Relaxed structures from a DFT study of interstitial H near the interface of SiO2 on Si0.75Ge0.25(110) strained to Si

They can include metastable forms and reference structures, such as a clean host or a free molecule. Learned potentials proposed many of the starting structures, and made any amorphous part.

A periodic cell (Ge24H7O73Si128, charge +1), relaxed in r2SCAN:
232
Lattice="10.8886 0 0 0 11.5491 0 -0.1192 0.8476 31.2664" pbc="T T T"
Si 1.522 4.1 0.523
Si 1.508 0.329 0.59
Si 7.947 2.162 0.61
Si 7.982 6.08 0.61
Si 1.477 7.905 0.63
Si 2.915 2.208 0.747
Si 2.874 6.041 0.66
Si 2.738 9.887 0.678
Si 6.649 0.216 0.83
Si 6.7 4.137 0.812
Si 6.731 8.041 0.81
Si 8.094 9.941 0.779
Si 9.509 2.204 2.433
Si 0.034 4.12 2.433
Si 9.513 6.026 2.439
Si 0.022 0.309 2.481
Ge 0.031 7.954 2.551
Si 9.56 9.929 2.594
Si 4.043 6.048 2.693
Si 4.001 9.911 2.668
Si 5.365 0.249 2.76
Si 4.067 2.184 2.76
Ge 5.42 4.126 2.784
Ge 5.404 7.999 2.752
Si 8.176 2.195 4.443
Si 1.26 0.282 4.511
Si 1.306 4.152 4.46
Si 8.216 6.038 4.465
Si 6.797 0.294 4.595
Ge 2.64 2.201 4.616
Si 6.868 4.128 4.636
Si 2.678 6.045 4.581
Si 1.315 7.945 4.587
Si 6.848 7.95 4.616
Ge 2.654 9.906 4.609
Ge 8.201 9.914 4.571
Si 9.543 6.071 6.415
Si -0.005 0.266 6.481
Si 5.468 0.266 6.537
Ge 9.473 2.171 6.462
Ge 0.013 4.132 6.468
Si 5.481 4.137 6.533
Si 4.081 6.023 6.488
Si -0.006 7.98 6.528
Si 5.4 7.974 6.479
Si 4.08 9.919 6.545
Si 9.56 9.909 6.526
Ge 4.077 2.209 6.577
Si 6.976 8.003 8.186
Ge 8.198 5.995 8.384
Ge 1.344 0.273 8.467
Si 6.786 0.272 8.472
Si 2.71 2.221 8.526
Si 8.135 2.189 8.458
Si 1.336 4.104 8.474
Si 6.768 4.094 8.478
Ge 2.714 6.054 8.456
Si 1.335 7.996 8.469
Si 2.733 9.873 8.484
Si 8.218 9.96 8.452
H 6.293 8.011 9.632
Si 9.484 2.188 10.394
Si -0.012 4.085 10.409
Si 4.025 6.024 10.444
Ge 9.546 6.068 10.408
Si 0.024 8.019 10.431
Si 9.515 9.892 10.418
Si -0.036 11.821 10.439
Ge 5.425 11.822 10.449
Si 4.012 2.2 10.464
Ge 5.436 4.114 10.466
Si 3.984 9.922 10.483
Si 5.207 7.981 10.802
Si 8.136 2.192 12.33
Si 2.681 2.187 12.401
Si 1.301 4.088 12.366
Si 6.777 4.087 12.432
Ge 8.129 6.043 12.394
Ge 2.65 6.053 12.39
Si 1.296 8.02 12.419
Ge 8.156 9.908 12.391
Si 1.324 11.818 12.376
Si 6.771 11.84 12.417
Si 2.681 9.912 12.452
Si 6.755 7.992 12.554
Si 4.048 2.172 14.319
Ge 9.505 2.218 14.273
Si -0.002 4.146 14.316
Si 9.525 6.063 14.321
Si 5.413 11.828 14.339
Si 5.42 4.069 14.353
Ge 4.091 6.06 14.36
Si -0.035 7.981 14.37
Si 4.021 9.927 14.416
Si 9.481 9.866 14.385
Ge 0.005 11.787 14.369
Si 5.406 8.033 14.476
Si 1.445 4.095 16.175
Ge 8.076 6.051 16.213
Si 2.769 2.167 16.278
Ge 8.192 2.194 16.293
Si 6.73 4.092 16.293
Si 2.714 6.031 16.287
Si 8.076 9.912 16.274
Si 6.748 11.828 16.272
Ge 1.297 7.973 16.383
Si 6.698 8.018 16.44
Si 2.699 9.925 16.401
Si 1.341 11.851 16.358
Si 0.183 4.192 18.098
Si 9.514 5.94 18.073
Si 4.102 2.179 18.234
Si 9.657 2.326 18.206
Si 4.023 5.995 18.226
Si 9.408 9.969 18.187
Si 5.445 11.798 18.231
Si 5.427 4.11 18.265
Si 10.661 7.974 18.274
Si -0.042 11.812 18.29
Si 5.287 7.944 18.396
Si 4 9.972 18.402
H 3.169 2.162 19.401
O 8.604 2.756 19.399
O 8.575 5.509 19.36
O 1.045 4.337 19.509
O 6.437 11.743 19.542
O 6.368 4.11 19.624
O 3.079 6.012 19.571
O 8.511 10.097 19.566
O 0.855 11.582 19.648
O 6.1 7.669 19.818
O 3.123 10.268 19.773
Si 7.95 4.134 19.958
Si 1.906 5.344 20.454
Si 7.423 10.867 20.478
Si 0.273 7.928 20.561
Si 1.776 10.649 20.607
O 0.994 6.545 21.036
O 1.077 9.255 21.028
H 9.831 7.971 21.195
Si 6.107 8.198 21.344
O 6.638 9.727 21.314
O 8.282 4.142 21.51
O 8.099 11.899 21.515
O 2.524 4.519 21.681
O 4.622 8.227 22.003
O 1.99 11.472 21.966
O 6.99 7.223 22.308
O 3.139 2.111 22.596
O 4.982 4.005 22.585
Si 3.389 3.702 22.749
Si 7.726 0.851 23.01
O 6.637 2.036 23.004
Si 8.751 4.619 22.962
O 9.202 6.183 23.02
Si 2.12 0.994 23.17
O 10.001 3.74 23.453
Si 8.111 7.291 23.494
O 0.745 1.712 23.633
Si 6.113 3.433 23.612
Si 4.446 8.35 23.612
O 8.422 8.885 23.664
O 9.068 1.292 23.763
O 7.4 4.39 23.846
O 7.038 11.188 23.794
O 3.197 9.282 23.985
Si 10.245 2.306 24.172
O 4.14 6.871 24.217
O 5.82 8.951 24.241
O 2.96 4.071 24.276
Si 7.232 9.731 24.416
O 2.71 11.787 24.479
H 0.356 9.247 24.845
O 0.786 10.105 24.834
Si 2.387 10.277 24.977
O 5.367 3.281 25.052
O 7.834 6.864 25.052
Si 3.921 3.813 25.565
O 10.156 2.544 25.781
Si 3.633 6.706 25.751
O 2.028 6.966 25.846
O 7.587 9.934 25.981
O 10.31 7.172 26.106
O 9.099 4.894 26.326
O 4.029 5.245 26.323
Si 8.833 6.489 26.274
H 6.674 0.726 26.493
O 3.282 2.695 26.523
O 2.861 10.023 26.512
O 4.392 7.859 26.581
Si 9.484 3.447 26.941
Si 0.823 7.041 26.916
Si 6.766 10.908 27.001
O 5.303 10.296 27.208
Si 4.074 9.282 27.283
O 8.142 2.808 27.599
O 8.166 7.049 27.631
O 1.388 1.314 27.777
Si 2.662 2.287 27.941
O 0.888 5.761 27.875
O 1.024 8.308 27.887
O 10.485 3.587 28.211
O 7.482 10.897 28.454
O 9.876 12.041 28.529
O 2.185 3.631 28.721
O 9.691 9.438 28.696
O 3.746 1.487 28.845
Si 0.803 4.467 28.812
O 3.85 8.881 28.843
O 7.395 4.958 28.919
Si 0.548 12.134 28.942
Si 7.469 3.358 28.965
Si 7.445 6.557 28.978
Si 0.365 9.191 29.046
O 5.947 2.84 29.058
O 5.938 7.153 29.07
O 1.12 10.625 29.126
Si 8.946 10.826 29.077
Si 4.779 7.993 29.832
Si 4.818 2.068 29.901
O 8.323 2.912 30.287
O 8.338 6.988 30.278
O 0.668 1.345 30.374
O 0.557 4.877 30.362
O 0.481 8.521 30.515
O 3.811 6.98 30.652
O 8.894 10.918 30.688
O 5.531 0.907 30.773
O 5.529 9.014 30.84
H 3.576 10.747 30.816
O 4.027 3.062 30.907
H 5.599 5.035 30.971

A periodic cell (Ge24H7O73Si128, charge +1), relaxed in r2SCAN:
232
Lattice="10.8886 0 0 0 11.5491 0 -0.1192 0.8476 31.2664" pbc="T T T"
Si 1.497 4.097 0.525
Si 1.481 0.328 0.594
Si 7.91 2.161 0.607
Si 7.949 6.073 0.618
Si 1.452 7.903 0.633
Si 2.85 6.039 0.657
Si 2.713 9.886 0.675
Si 6.616 0.215 0.831
Si 2.889 2.205 0.75
Si 6.661 4.133 0.814
Si 6.702 8.036 0.822
Si 8.061 9.939 0.788
Si 9.47 2.202 2.428
Si 0 4.11 2.429
Si 9.487 6.02 2.443
Si 10.874 0.313 2.477
Ge -0.001 7.951 2.55
Si 9.531 9.928 2.6
Si 4.013 6.039 2.693
Si 3.973 9.915 2.667
Si 5.337 0.252 2.766
Si 4.028 2.181 2.771
Ge 5.391 4.117 2.793
Ge 5.369 7.995 2.771
Si 1.202 0.291 4.518
Si 8.159 2.193 4.452
Si 1.247 4.139 4.466
Si 8.206 6.019 4.478
Si 6.772 0.298 4.6
Ge 2.603 2.199 4.633
Si 6.844 4.12 4.641
Si 2.616 6.026 4.554
Si 1.275 7.942 4.589
Si 6.87 7.947 4.607
Ge 2.592 9.921 4.582
Ge 8.188 9.929 4.59
Si 5.221 7.969 6.242
Si 5.456 0.262 6.546
Si 10.847 0.251 6.507
Ge 9.453 2.169 6.476
Ge -0.023 4.144 6.494
Si 5.468 4.136 6.541
Si 4.007 5.98 6.459
Si 9.501 6.087 6.451
Si 10.862 7.979 6.544
Si 4.01 9.954 6.513
Ge 4.06 2.206 6.586
Si 9.515 9.889 6.568
H 5.799 8.006 7.738
Ge 8.16 6.006 8.427
Ge 1.344 0.267 8.473
Si 6.765 0.273 8.496
Si 2.702 2.22 8.537
Si 8.118 2.189 8.465
Si 1.333 4.106 8.483
Si 6.749 4.092 8.499
Ge 2.715 6.058 8.479
Si 1.328 7.995 8.477
Si 2.735 9.865 8.501
Si 8.189 9.956 8.511
Si 6.961 8 8.832
Si 9.483 2.188 10.397
Si -0.004 4.078 10.421
Si 4.079 6.076 10.439
Ge 9.556 6.056 10.431
Si 0.023 8.02 10.443
Si 9.534 9.912 10.448
Si -0.02 0.284 10.453
Si 4.005 2.201 10.477
Ge 5.417 4.118 10.478
Si 4.038 9.871 10.475
Ge 5.406 11.82 10.464
Si 5.42 7.985 10.596
Si 8.139 2.192 12.335
Si 2.684 2.19 12.414
Si 1.321 4.101 12.368
Si 6.784 4.09 12.432
Ge 8.139 6.046 12.415
Ge 2.678 6.065 12.366
Si 1.31 8.02 12.422
Si 2.709 9.901 12.429
Ge 8.168 9.907 12.413
Si 1.349 11.811 12.379
Si 6.777 11.837 12.419
Si 6.763 7.993 12.518
Si 4.059 2.174 14.324
Ge 9.522 2.218 14.271
Si 0.013 4.15 14.316
Ge 4.101 6.066 14.349
Si 9.537 6.062 14.334
Si 5.42 11.827 14.34
Si 5.428 4.073 14.352
Si -0.024 7.982 14.373
Si 5.422 8.035 14.448
Si 4.031 9.924 14.406
Si 9.494 9.87 14.399
Ge 0.021 11.786 14.369
Si 1.458 4.098 16.175
Ge 8.082 6.054 16.221
Si 2.78 2.169 16.283
Ge 8.203 2.195 16.29
Si 6.741 4.093 16.29
Si 2.726 6.035 16.279
Si 8.082 9.913 16.282
Si 6.757 11.83 16.271
Ge 1.308 7.975 16.384
Si 6.7 8.021 16.425
Si 2.71 9.927 16.394
Si 1.353 11.852 16.359
Si 0.19 4.196 18.094
Si 9.521 5.944 18.079
Si 4.112 2.182 18.238
Si 9.665 2.329 18.204
Si 4.032 5.995 18.221
Si 9.413 9.971 18.194
Si 5.454 11.801 18.23
Si 5.438 4.113 18.262
Si 10.669 7.977 18.274
Si -0.036 11.815 18.288
Si 5.291 7.947 18.389
Si 4.006 9.976 18.398
H 3.182 2.167 19.406
O 8.617 2.759 19.402
O 8.595 5.511 19.376
O 1.048 4.339 19.508
O 6.446 11.741 19.542
O 6.38 4.116 19.62
O 3.087 6.009 19.566
O 8.524 10.099 19.578
O 0.859 11.586 19.648
O 6.103 7.674 19.814
O 3.128 10.273 19.77
Si 7.96 4.136 19.962
Si 1.912 5.346 20.45
Si 7.427 10.866 20.482
Si 0.281 7.93 20.56
Si 1.781 10.653 20.605
O 1.005 6.549 21.034
O 1.085 9.258 21.029
H 9.842 7.971 21.199
Si 6.105 8.198 21.341
O 6.638 9.727 21.316
O 8.275 4.137 21.518
O 8.093 11.9 21.524
O 2.526 4.521 21.679
O 4.62 8.225 22.002
O 1.99 11.474 21.966
O 6.985 7.222 22.307
O 3.132 2.114 22.601
O 4.978 4.005 22.593
Si 3.384 3.704 22.751
Si 7.717 0.849 23.018
O 6.625 2.031 23.018
Si 8.744 4.615 22.969
O 9.194 6.179 23.029
Si 2.114 0.995 23.171
O 9.996 3.739 23.461
Si 8.101 7.288 23.497
O 0.737 1.709 23.639
Si 6.105 3.43 23.622
Si 4.44 8.348 23.61
O 8.416 8.882 23.671
O 9.058 1.291 23.773
O 7.032 11.184 23.802
O 7.394 4.383 23.856
O 3.191 9.282 23.983
Si 10.237 2.304 24.179
O 4.128 6.872 24.22
O 5.813 8.947 24.244
O 2.95 4.074 24.277
Si 7.225 9.726 24.422
O 2.702 11.788 24.482
H 0.352 9.24 24.799
O 0.776 10.1 24.824
Si 2.376 10.275 24.972
O 5.354 3.282 25.061
O 7.817 6.862 25.056
Si 3.906 3.814 25.568
O 10.144 2.544 25.788
Si 3.617 6.707 25.752
O 2.012 6.968 25.847
O 7.575 9.927 25.988
O 10.291 7.171 26.111
O 9.081 4.894 26.331
O 4.011 5.246 26.327
Si 8.814 6.488 26.278
H 6.67 0.724 26.498
O 3.26 2.697 26.525
O 2.842 10.021 26.51
O 4.375 7.858 26.586
Si 9.465 3.447 26.944
Si 0.806 7.041 26.916
Si 6.752 10.904 27.003
O 5.284 10.3 27.201
Si 4.056 9.285 27.281
O 8.121 2.809 27.602
O 8.147 7.046 27.638
O 1.361 1.315 27.779
Si 2.637 2.286 27.941
O 0.872 5.759 27.874
O 1.006 8.306 27.891
O 10.462 3.587 28.218
O 7.457 10.887 28.462
O 9.849 12.038 28.54
O 2.163 3.628 28.726
O 9.67 9.434 28.703
O 3.719 1.484 28.846
Si 0.782 4.467 28.813
O 3.834 8.892 28.844
O 7.361 4.957 28.924
Si 0.524 12.133 28.945
Si 7.443 3.358 28.965
Si 7.421 6.556 28.983
Si 0.345 9.189 29.048
O 5.923 2.834 29.06
O 5.918 7.161 29.077
O 1.097 10.625 29.129
Si 8.921 10.819 29.086
Si 4.752 7.995 29.834
Si 4.792 2.062 29.901
O 8.297 2.912 30.289
O 8.31 6.983 30.288
O 0.644 1.344 30.377
O 0.536 4.88 30.363
O 0.461 8.519 30.517
O 3.776 6.978 30.641
O 8.864 10.908 30.699
O 5.501 0.899 30.774
H 3.543 10.747 30.808
O 4.003 3.055 30.913
O 5.49 9.006 30.861
H 5.556 5.041 30.976

A periodic cell (Ge24H7O73Si128, charge +1), relaxed in r2SCAN:
232
Lattice="10.8886 0 0 0 11.5491 0 -0.1192 0.8476 31.2664" pbc="T T T"
Si 1.526 4.101 0.519
Si 1.506 0.328 0.591
Si 7.945 2.164 0.608
Si 7.981 6.078 0.611
Si 1.478 7.901 0.629
Si 2.913 2.207 0.745
Si 2.877 6.04 0.655
Si 2.737 9.885 0.656
Si 6.647 0.217 0.828
Si 6.695 4.136 0.815
Si 6.728 8.037 0.819
Si 8.09 9.937 0.786
Si 9.516 2.212 2.425
Si 0.043 4.123 2.43
Si 9.516 6.02 2.438
Si 0.019 0.308 2.483
Ge 0.03 7.951 2.551
Si 4.008 9.907 2.641
Si 9.56 9.926 2.599
Si 4.037 6.046 2.694
Si 5.359 0.256 2.756
Si 4.053 2.186 2.766
Ge 5.415 4.123 2.79
Ge 5.407 7.99 2.768
Si 8.194 2.213 4.435
Si 1.238 0.293 4.528
Si 1.285 4.161 4.477
Si 8.23 6.027 4.467
Si 6.831 0.309 4.562
Ge 2.624 2.209 4.625
Si 6.862 4.129 4.642
Si 2.678 6.04 4.585
Si 1.3 7.925 4.599
Si 6.867 7.931 4.621
Ge 2.613 9.903 4.555
Ge 8.206 9.905 4.578
Si 4.303 9.901 6.227
Si 10.843 0.243 6.493
Si 5.529 0.32 6.515
Ge 9.463 2.174 6.474
Ge -0.014 4.15 6.489
Si 5.479 4.143 6.549
Si 4.077 6.035 6.49
Si 9.494 6.082 6.459
Si 5.5 7.915 6.531
Si 10.854 7.98 6.534
Ge 4.069 2.214 6.577
Si 9.507 9.889 6.572
H 3.603 9.918 7.661
Ge 8.121 6.061 8.424
Ge 1.288 0.326 8.486
Si 6.79 0.258 8.494
Si 2.717 2.227 8.538
Si 8.121 2.191 8.469
Si 1.332 4.104 8.478
Si 6.768 4.102 8.496
Ge 2.735 6.038 8.479
Si 1.282 7.928 8.491
Si 6.748 8.013 8.529
Si 8.15 9.897 8.497
Si 2.503 9.872 8.822
Si 9.467 2.2 10.408
Si -0.013 4.085 10.416
Ge 9.519 6.047 10.417
Si 4.068 6.077 10.45
Si 9.499 9.899 10.426
Si 4.005 2.206 10.484
Ge 5.418 4.123 10.469
Si -0.013 8.005 10.469
Si 5.422 7.975 10.485
Ge 5.397 11.823 10.451
Si 10.824 11.831 10.474
Si 4.042 9.861 10.583
Si 8.12 2.195 12.342
Si 2.671 2.189 12.414
Si 1.308 4.101 12.366
Si 6.766 4.092 12.435
Ge 8.121 6.047 12.409
Ge 2.67 6.06 12.373
Si 1.296 8.01 12.436
Si 6.735 7.99 12.448
Ge 8.152 9.897 12.402
Si 1.331 11.812 12.386
Si 6.767 11.832 12.414
Si 2.682 9.9 12.497
Si 4.046 2.171 14.325
Ge 9.507 2.218 14.274
Si -0.001 4.149 14.314
Si 9.519 6.059 14.33
Si 5.41 11.826 14.34
Si 5.414 4.071 14.356
Ge 4.09 6.064 14.354
Si -0.041 7.976 14.382
Si 5.418 8.03 14.411
Si 4.027 9.919 14.442
Si 9.477 9.864 14.391
Ge 0.001 11.783 14.374
Si 1.446 4.097 16.174
Ge 8.07 6.049 16.22
Si 2.767 2.166 16.283
Ge 8.192 2.193 16.295
Si 6.728 4.089 16.294
Si 2.717 6.033 16.285
Si 8.072 9.908 16.277
Si 6.749 11.827 16.27
Ge 1.295 7.969 16.391
Si 6.689 8.015 16.402
Si 2.697 9.921 16.416
Si 1.342 11.848 16.36
Si 0.182 4.192 18.096
Si 9.51 5.938 18.079
Si 4.1 2.177 18.237
Si 9.659 2.323 18.207
Si 4.024 5.993 18.225
Si 9.404 9.965 18.189
Si 5.445 11.798 18.23
Si 5.426 4.107 18.266
Si 10.657 7.971 18.28
Si -0.043 11.807 18.289
Si 5.287 7.943 18.381
Si 4.001 9.971 18.408
H 3.17 2.159 19.406
O 8.607 2.752 19.402
O 8.58 5.505 19.373
O 1.045 4.337 19.508
O 6.44 11.744 19.541
O 6.369 4.106 19.624
O 3.08 6.012 19.571
O 8.514 10.097 19.572
O 0.857 11.573 19.646
O 6.11 7.676 19.802
O 3.131 10.266 19.785
Si 7.95 4.128 19.962
Si 1.907 5.342 20.453
Si 7.422 10.867 20.478
Si 0.274 7.924 20.565
Si 1.778 10.645 20.609
O 0.996 6.542 21.039
O 1.081 9.251 21.032
H 9.835 7.969 21.205
Si 6.111 8.195 21.332
O 6.634 9.728 21.313
O 8.274 4.131 21.516
O 8.095 11.899 21.519
O 2.526 4.515 21.678
O 4.627 8.215 21.996
O 1.985 11.471 21.968
O 6.996 7.222 22.296
O 3.138 2.109 22.6
O 4.982 4.002 22.59
Si 3.388 3.7 22.749
Si 7.723 0.848 23.014
O 6.633 2.031 23.014
Si 8.748 4.612 22.964
O 9.202 6.175 23.019
Si 2.119 0.991 23.171
O 9.999 3.735 23.456
Si 8.113 7.288 23.487
O 0.744 1.708 23.638
Si 6.111 3.429 23.618
Si 4.451 8.343 23.604
O 8.426 8.882 23.66
O 9.066 1.287 23.769
O 7.038 11.183 23.798
O 7.399 4.386 23.853
O 3.204 9.279 23.978
Si 10.243 2.302 24.175
O 4.141 6.867 24.217
O 5.824 8.942 24.236
O 2.956 4.07 24.276
Si 7.235 9.724 24.414
O 2.709 11.783 24.48
H 0.367 9.23 24.801
O 0.789 10.091 24.826
O 7.835 6.863 25.048
Si 2.389 10.269 24.97
O 5.362 3.28 25.058
Si 3.915 3.812 25.566
O 10.156 2.542 25.784
Si 3.633 6.706 25.75
O 2.029 6.972 25.845
O 7.588 9.924 25.98
O 10.311 7.171 26.106
O 9.098 4.894 26.326
O 4.022 5.244 26.325
Si 8.833 6.489 26.271
H 6.687 0.722 26.489
O 3.273 2.695 26.524
O 2.859 10.016 26.507
O 4.395 7.856 26.582
Si 9.483 3.448 26.94
Si 0.824 7.041 26.915
Si 6.768 10.903 26.996
O 5.301 10.3 27.197
Si 4.075 9.282 27.278
O 8.14 2.809 27.599
O 8.167 7.048 27.63
O 1.382 1.311 27.782
Si 2.657 2.285 27.943
O 0.893 5.757 27.87
O 1.022 8.304 27.893
O 10.482 3.588 28.213
O 7.477 10.887 28.454
O 9.869 12.037 28.534
O 2.182 3.626 28.728
O 9.686 9.433 28.701
O 3.743 1.484 28.846
Si 0.802 4.467 28.811
O 3.856 8.888 28.841
O 7.39 4.959 28.92
Si 0.541 12.131 28.946
Si 7.466 3.36 28.964
Si 7.446 6.558 28.978
Si 0.36 9.188 29.049
O 5.944 2.841 29.055
O 5.943 7.161 29.072
O 1.113 10.623 29.132
Si 8.939 10.82 29.079
Si 4.781 7.997 29.831
Si 4.819 2.064 29.898
O 8.319 2.913 30.286
O 8.339 6.985 30.28
O 0.658 1.342 30.379
O 0.556 4.882 30.361
O 0.475 8.518 30.519
O 3.811 6.981 30.646
O 8.885 10.914 30.692
O 5.536 0.903 30.767
H 3.568 10.749 30.789
O 4.031 3.054 30.912
O 5.523 9.013 30.851
H 5.593 5.035 30.973

A periodic cell (Ge24H7O73Si128, net moment 1 μB), relaxed in r2SCAN:
232
Lattice="10.8886 0 0 0 11.5491 0 -0.1192 0.8476 31.2664" pbc="T T T"
Si 1.536 4.112 0.525
Si 1.51 0.334 0.594
Si 7.956 2.175 0.614
Si 7.994 6.086 0.617
Si 1.484 7.913 0.632
Si 2.751 9.895 0.629
Si 2.885 6.051 0.661
Si 6.655 0.23 0.834
Si 2.918 2.214 0.752
Si 6.703 4.146 0.824
Si 6.739 8.044 0.826
Si 8.097 9.948 0.796
Si 9.533 2.225 2.425
Si 0.059 4.134 2.433
Si 9.532 6.028 2.44
Si 0.03 0.317 2.49
Ge 0.042 7.963 2.558
Si 4.015 9.915 2.608
Si 9.568 9.937 2.607
Si 4.045 6.058 2.698
Si 5.367 0.263 2.758
Si 4.058 2.192 2.772
Ge 5.419 4.132 2.796
Ge 5.416 8.001 2.77
Si 8.205 2.223 4.428
Si 1.253 0.287 4.533
Si 1.296 4.17 4.484
Si 8.239 6.036 4.464
Ge 2.651 9.912 4.529
Si 6.839 0.325 4.567
Ge 2.628 2.212 4.634
Si 6.872 4.138 4.645
Si 2.682 6.054 4.591
Si 1.315 7.949 4.605
Si 6.871 7.935 4.628
Ge 8.206 9.914 4.582
Si 4.326 9.918 6.202
Si 10.855 0.245 6.501
Si 5.532 0.318 6.501
Ge 9.471 2.175 6.473
Ge -0.014 4.157 6.492
Si 5.475 4.152 6.546
Si 4.084 6.053 6.495
Si 9.499 6.093 6.461
Si 5.497 7.94 6.519
Si -0.025 7.989 6.543
Ge 4.076 2.213 6.586
Si 9.511 9.895 6.575
H 3.476 9.903 7.587
Ge 8.115 6.068 8.424
Ge 1.276 0.317 8.51
Si 6.782 0.263 8.486
Si 2.702 2.219 8.536
Si 8.117 2.191 8.466
Si 1.329 4.106 8.485
Si 6.766 4.105 8.492
Ge 2.719 6.049 8.473
Si 1.26 7.935 8.521
Si 6.737 8.017 8.523
Si 8.142 9.9 8.497
Si 2.46 9.865 8.884
Si 9.446 2.204 10.417
Si -0.032 4.086 10.416
Ge 9.495 6.046 10.432
Si 4.06 6.082 10.441
Si 9.492 9.899 10.425
Ge 5.387 11.813 10.444
Si 10.804 0.291 10.474
Si 3.998 2.202 10.478
Ge 5.404 4.123 10.464
Si -0.034 7.995 10.47
Si 5.41 7.984 10.481
Si 4.018 9.861 10.588
Si 8.095 2.199 12.345
Si 2.659 2.186 12.409
Si 1.298 4.099 12.361
Si 6.739 4.09 12.441
Ge 8.092 6.039 12.414
Ge 2.657 6.062 12.367
Si 1.286 8.016 12.43
Si 6.716 7.99 12.447
Ge 8.137 9.895 12.397
Si 1.321 11.807 12.379
Si 6.75 11.831 12.412
Si 2.682 9.901 12.502
Si 4.028 2.166 14.325
Ge 9.495 2.217 14.27
Si -0.013 4.149 14.309
Si 9.505 6.058 14.327
Si 5.396 11.823 14.341
Si 5.391 4.069 14.36
Ge 4.074 6.067 14.352
Si -0.051 7.974 14.375
Si 5.402 8.033 14.414
Si 9.466 9.863 14.385
Ge -0.008 11.782 14.367
Si 4.007 9.92 14.458
Si 1.432 4.097 16.173
Ge 8.06 6.049 16.22
Si 2.75 2.163 16.282
Ge 8.183 2.193 16.293
Si 6.717 4.088 16.291
Si 2.703 6.034 16.285
Si 8.062 9.907 16.274
Si 6.738 11.827 16.27
Ge 1.281 7.969 16.389
Si 6.678 8.015 16.401
Si 2.683 9.92 16.43
Si 1.326 11.846 16.359
Si 0.169 4.191 18.095
Si 9.496 5.936 18.08
Si 4.089 2.177 18.233
Si 9.647 2.322 18.205
Si 4.014 5.994 18.223
Si 9.392 9.965 18.186
Si 5.434 11.797 18.227
Si 5.416 4.107 18.261
Si 10.644 7.97 18.278
Si -0.053 11.807 18.288
Si 5.278 7.945 18.378
Si 3.987 9.971 18.414
H 3.166 2.16 19.408
O 8.599 2.749 19.408
O 8.572 5.503 19.381
O 1.033 4.338 19.51
O 6.422 11.745 19.548
O 6.357 4.104 19.624
O 3.077 6.008 19.577
O 8.502 10.098 19.573
O 0.849 11.572 19.647
O 6.101 7.678 19.804
O 3.132 10.271 19.804
Si 7.938 4.126 19.959
Si 1.897 5.343 20.45
Si 7.41 10.869 20.476
Si 0.264 7.925 20.558
Si 1.768 10.645 20.61
O 0.989 6.544 21.039
O 1.072 9.251 21.033
H 9.829 7.969 21.209
Si 6.104 8.198 21.33
O 6.628 9.729 21.319
O 8.255 4.127 21.518
O 8.085 11.901 21.52
O 2.511 4.516 21.682
O 4.621 8.218 21.999
O 1.969 11.471 21.973
O 6.987 7.223 22.299
O 3.128 2.11 22.604
O 4.971 4.003 22.59
Si 3.376 3.702 22.749
Si 7.714 0.849 23.013
O 6.623 2.032 23.017
Si 8.735 4.612 22.961
O 9.193 6.174 23.015
Si 2.107 0.992 23.173
O 9.987 3.736 23.454
Si 8.107 7.289 23.485
O 0.734 1.711 23.641
Si 6.101 3.432 23.617
Si 4.448 8.346 23.606
O 8.422 8.884 23.655
O 9.055 1.289 23.771
O 7.03 11.184 23.798
O 7.388 4.388 23.855
O 3.203 9.284 23.982
Si 10.233 2.305 24.177
O 4.137 6.87 24.219
O 5.822 8.943 24.24
O 2.949 4.074 24.277
Si 7.233 9.726 24.412
O 2.699 11.785 24.482
H 0.363 9.228 24.835
O 0.786 10.088 24.83
O 7.836 6.867 25.047
Si 2.386 10.271 24.975
O 5.353 3.283 25.057
Si 3.907 3.814 25.568
O 10.149 2.547 25.784
Si 3.629 6.711 25.753
O 2.027 6.979 25.847
O 7.594 9.927 25.976
O 10.312 7.178 26.102
O 9.102 4.901 26.324
O 4.016 5.247 26.325
Si 8.834 6.495 26.272
H 6.699 0.725 26.485
O 3.267 2.696 26.523
O 2.859 10.019 26.51
O 4.394 7.86 26.581
Si 9.482 3.455 26.944
Si 0.821 7.047 26.919
Si 6.775 10.906 26.994
O 5.303 10.307 27.178
Si 4.08 9.287 27.279
O 8.139 2.817 27.599
O 8.171 7.058 27.629
O 1.382 1.317 27.784
Si 2.657 2.289 27.947
O 0.889 5.762 27.868
O 1.019 8.311 27.892
O 10.484 3.595 28.212
O 7.477 10.888 28.451
O 9.867 12.042 28.531
O 2.184 3.636 28.721
O 9.685 9.439 28.7
O 3.748 1.492 28.844
Si 0.803 4.474 28.817
O 3.868 8.899 28.841
O 7.388 4.969 28.902
O 5.941 2.852 29.048
Si 7.463 3.37 28.966
Si 7.449 6.566 28.98
Si 0.538 12.139 28.95
O 5.947 7.172 29.065
Si 0.358 9.193 29.055
O 1.11 10.629 29.125
Si 8.939 10.826 29.084
Si 4.792 8.009 29.837
Si 4.822 2.074 29.902
O 8.32 2.929 30.283
O 8.345 6.986 30.278
O 0.656 1.352 30.378
O 0.562 4.89 30.362
O 0.477 8.523 30.52
O 3.818 6.994 30.645
H 3.543 10.764 30.731
O 8.886 10.922 30.692
O 5.549 0.916 30.764
O 5.541 9.024 30.846
O 4.03 3.064 30.908
H 5.611 5.044 30.973
